Relaxed structures from a DFT study of gaseous LaCl3(PH3); name: trichloro(phosphine)lanthanum

They can include metastable forms and fragments. An ion may have rearranged or come apart. Learned potentials proposed many of the starting structures.

The neutral form of LaCl3(PH3) (3 Cl, 3 H, 1 La and 1 P atoms, singlet), relaxed in ωB97X-D3(BJ):
8
pbc="F F F"
La -1.084 -1.414 -0.427
Cl 1.019 -2.754 -1.203
Cl -2.164 0.321 -2.056
Cl -1.713 -1.352 2.109
P 0.704 0.899 0.275
H 1.718 0.745 1.236
H 1.452 1.521 -0.74
H 0.068 2.034 0.806

The cation of LaCl3(PH3) (3 Cl, 3 H, 1 La and 1 P atoms, charge +1, doublet), relaxed in ωB97X-D3(BJ):
8
pbc="F F F"
La -1.321 -1.774 -0.511
Cl 1.239 -1.88 -0.884
Cl -1.713 0.495 -1.675
Cl -1.213 -0.866 1.908
P 0.523 0.693 0.203
H 1.487 0.388 1.167
H 1.214 1.176 -0.912
H -0.216 1.768 0.705

The anion of LaCl3(PH3) (3 Cl, 3 H, 1 La and 1 P atoms, charge -1, doublet), relaxed in ωB97X-D3(BJ):
8
pbc="F F F"
La -0.229 -1.558 -0.562
Cl -0.19 -4.071 -1.544
Cl -1.406 0.196 -2.236
Cl -0.883 -1.453 2.051
P 0.58 1.218 0.395
H 1.432 1.436 1.498
H 1.167 2.179 -0.456
H -0.472 2.052 0.854

The neutral form of LaCl2(PH3) (2 Cl, 3 H, 1 La and 1 P atoms, doublet), relaxed in ωB97X-D3(BJ):
7
pbc="F F F"
La -1.504 0.225 0.656
Cl -2.874 -1.869 1.468
Cl -2.014 2.8 0.48
P 1.113 -0.36 -0.423
H 2.304 -0.737 0.247
H 1.455 -1.001 -1.64
H 1.52 0.942 -0.788

The cation of LaCl2(PH3) (2 Cl, 3 H, 1 La and 1 P atoms, charge +1, singlet), relaxed in ωB97X-D3(BJ):
7
pbc="F F F"
La -1.317 0.491 1.583
Cl -2.027 -1.825 0.9
Cl -1.904 2.149 -0.217
P 1.001 -0.093 -0.216
H 1.883 -1.161 0.02
H 0.462 -0.47 -1.456
H 1.901 0.908 -0.615

The anion of LaCl2(PH3) (2 Cl, 3 H, 1 La and 1 P atoms, charge -1, triplet), relaxed in ωB97X-D3(BJ):
7
pbc="F F F"
La -0.847 -0.165 1.378
Cl -2.942 1.43 1.927
Cl 1.011 -0.823 3.205
P 0.275 -0.019 -1.265
H 0.113 -0.754 -2.484
H 1.426 -0.711 -0.816
H 0.964 1.042 -1.945
